Relaxed structures from a DFT study of one Br atom on free-standing graphene with a six-atom hole (one ring) whose 6 rim atoms are replaced by N

They can include metastable forms, forms that only their symmetry keeps from distorting, and reference structures, such as a clean host or a free molecule. Many lattices were held, and may come from another functional. Learned potentials proposed many of the starting structures, and made any amorphous part.

A sheet (1 Br, 60 C and 6 N atoms, net moment 1 μB), relaxed in r2SCAN+rVV10:
67
Lattice="14.7365 0 0 -7.3683 12.7622 0 0 0 14" pbc="T T F"
C 6.131 0.714 5.924
C 8.603 0.714 5.925
C 11.118 0.75 5.909
C 3.617 0.75 5.909
N 2.46 1.429 5.904
C 4.887 1.419 5.925
C 7.367 1.418 5.928
C 9.847 1.419 5.925
N 12.274 1.428 5.904
C 2.457 2.769 5.932
C 4.898 2.835 5.929
C 7.367 2.844 5.929
C 9.836 2.835 5.929
C 12.278 2.769 5.933
C -1.178 3.513 5.947
C 1.176 3.513 5.946
C 3.668 3.535 5.932
C 11.066 3.535 5.932
C 6.138 3.551 5.928
C 8.596 3.551 5.928
C -1.224 4.944 5.918
C 1.221 4.944 5.918
C 3.679 4.964 5.925
C 6.14 4.97 5.926
C 8.594 4.97 5.925
C 11.056 4.964 5.924
C -2.457 5.67 5.914
C -0.001 5.661 5.918
C 2.454 5.67 5.914
C 4.906 5.683 5.922
C 7.367 5.681 5.923
C 9.828 5.683 5.921
C -2.464 7.093 5.911
C -0.001 7.093 5.915
C 2.461 7.093 5.911
C 4.914 7.105 5.914
C 7.367 7.114 5.914
C 9.82 7.106 5.914
C -3.691 7.812 5.91
C -1.229 7.805 5.912
C 1.226 7.805 5.912
C 3.689 7.812 5.911
C 6.146 7.831 5.91
C 8.588 7.831 5.91
C -3.703 9.242 5.907
C -1.231 9.224 5.911
C 1.229 9.224 5.911
C 3.701 9.242 5.907
C 6.202 9.265 5.899
C 8.532 9.265 5.899
C -2.472 9.941 5.909
C -0.001 9.931 5.913
C 2.469 9.941 5.909
N 7.367 9.93 5.891
C -4.917 10.008 5.898
C 4.915 10.008 5.899
N -4.911 11.35 5.891
N 4.908 11.35 5.892
C -2.482 11.357 5.91
C -0.001 11.357 5.917
C 2.48 11.357 5.91
C -3.752 12.026 5.901
C 3.75 12.025 5.902
C -1.238 12.062 5.918
C 1.235 12.062 5.918
N -0.001 2.863 5.991
Br -0.002 1.319 8.109

A sheet (1 Br, 60 C and 6 N atoms, net moment 1 μB), relaxed in r2SCAN+rVV10:
67
Lattice="14.7365 0 0 -7.3683 12.7622 0 0 0 14" pbc="T T F"
C 3.607 0.735 5.52
C 6.123 0.698 5.532
C 8.596 0.698 5.539
C 11.109 0.734 5.543
N 2.45 1.411 5.515
C 4.879 1.404 5.527
C 7.36 1.402 5.535
C 9.841 1.403 5.541
N 12.269 1.41 5.545
C 12.275 2.75 5.545
N -0.01 2.828 5.516
C 2.442 2.754 5.52
C 4.889 2.82 5.528
C 7.36 2.828 5.532
C 9.831 2.82 5.536
C -1.171 3.488 5.547
C 1.157 3.496 5.524
C 3.658 3.519 5.527
C 6.13 3.535 5.53
C 8.59 3.535 5.532
C 11.063 3.517 5.537
C 1.213 4.931 5.536
C 3.67 4.948 5.531
C 11.05 4.949 5.524
C 6.133 4.954 5.53
C 8.587 4.954 5.527
C -2.465 5.657 5.53
C -0.004 5.651 5.543
C 2.445 5.655 5.535
C 4.898 5.667 5.532
C 7.36 5.665 5.528
C 9.822 5.666 5.522
C -2.471 7.078 5.526
C -0.008 7.079 5.537
C 2.453 7.078 5.539
C 4.906 7.09 5.534
C 7.36 7.097 5.527
C 9.814 7.089 5.522
C -3.698 7.796 5.522
C -1.236 7.79 5.534
C 1.22 7.791 5.538
C 3.682 7.797 5.538
C 6.139 7.815 5.531
C 8.581 7.814 5.524
C -3.71 9.226 5.524
C -1.239 9.207 5.534
C 1.222 9.209 5.539
C 3.693 9.226 5.538
C 6.195 9.249 5.531
C 8.525 9.249 5.523
C -2.479 9.925 5.529
C -0.008 9.916 5.538
C 2.462 9.925 5.54
N 7.36 9.914 5.526
C -4.924 9.992 5.521
C 4.908 9.993 5.536
N -4.918 11.333 5.518
C -2.49 11.341 5.528
C -0.009 11.341 5.537
C 2.472 11.341 5.541
N 4.901 11.334 5.538
C -3.759 12.009 5.522
C -1.245 12.046 5.533
C 1.228 12.046 5.54
C 3.743 12.01 5.541
C -1.231 4.933 5.567
Br -1.231 4.731 8.485

A sheet (60 C and 6 N atoms), relaxed in r2SCAN+rVV10:
66
Lattice="14.7365 0 0 -7.3683 12.7622 0 0 0 14" pbc="T T F"
C 6.131 0.714 7.002
C 8.603 0.714 7.002
C 3.617 0.751 7.001
C 11.118 0.75 7.001
N 2.458 1.427 7.002
C 4.886 1.419 7.003
C 7.367 1.418 7.003
C 9.848 1.419 7.003
N 12.276 1.427 7.002
N -0.001 2.847 7.005
C 2.451 2.768 7.004
C 4.897 2.835 7.004
C 7.367 2.844 7.004
C 9.837 2.835 7.004
C 12.283 2.768 7.004
C -1.166 3.512 7.005
C 1.164 3.512 7.005
C 3.665 3.534 7.004
C 11.069 3.534 7.004
C 6.137 3.551 7.004
C 8.597 3.551 7.004
C -1.222 4.946 7.004
C 1.22 4.946 7.004
C 3.677 4.964 7.004
C 6.14 4.97 7.003
C 8.594 4.97 7.003
C 11.057 4.964 7.003
C -2.455 5.671 7.003
C -0.001 5.663 7.003
C 2.453 5.671 7.003
C 4.905 5.683 7.003
C 7.367 5.681 7.002
C 9.829 5.683 7.002
C -2.463 7.094 7.001
C -0.001 7.095 7.002
C 2.461 7.094 7.001
C 4.913 7.105 7.001
C 7.367 7.113 7
C 9.821 7.105 7
C -3.691 7.812 7
C -1.228 7.807 7.001
C 1.226 7.807 7.001
C 3.689 7.812 7
C 6.146 7.83 6.999
C 8.588 7.831 6.999
C -3.703 9.243 6.998
C -1.231 9.225 7
C 1.228 9.225 7
C 3.7 9.242 6.999
C 6.202 9.265 6.997
C 8.532 9.264 6.996
C -2.472 9.941 6.999
C -0.001 9.932 7
C 2.469 9.941 6.999
N 7.367 9.929 6.995
C -4.917 10.008 6.997
C 4.914 10.008 6.997
N -4.91 11.35 6.997
N 4.908 11.349 6.997
C -2.482 11.358 7
C -0.001 11.358 7
C 2.479 11.358 7
C -3.752 12.026 6.999
C 3.749 12.026 6.999
C -1.238 12.063 7.001
C 1.235 12.063 7.001
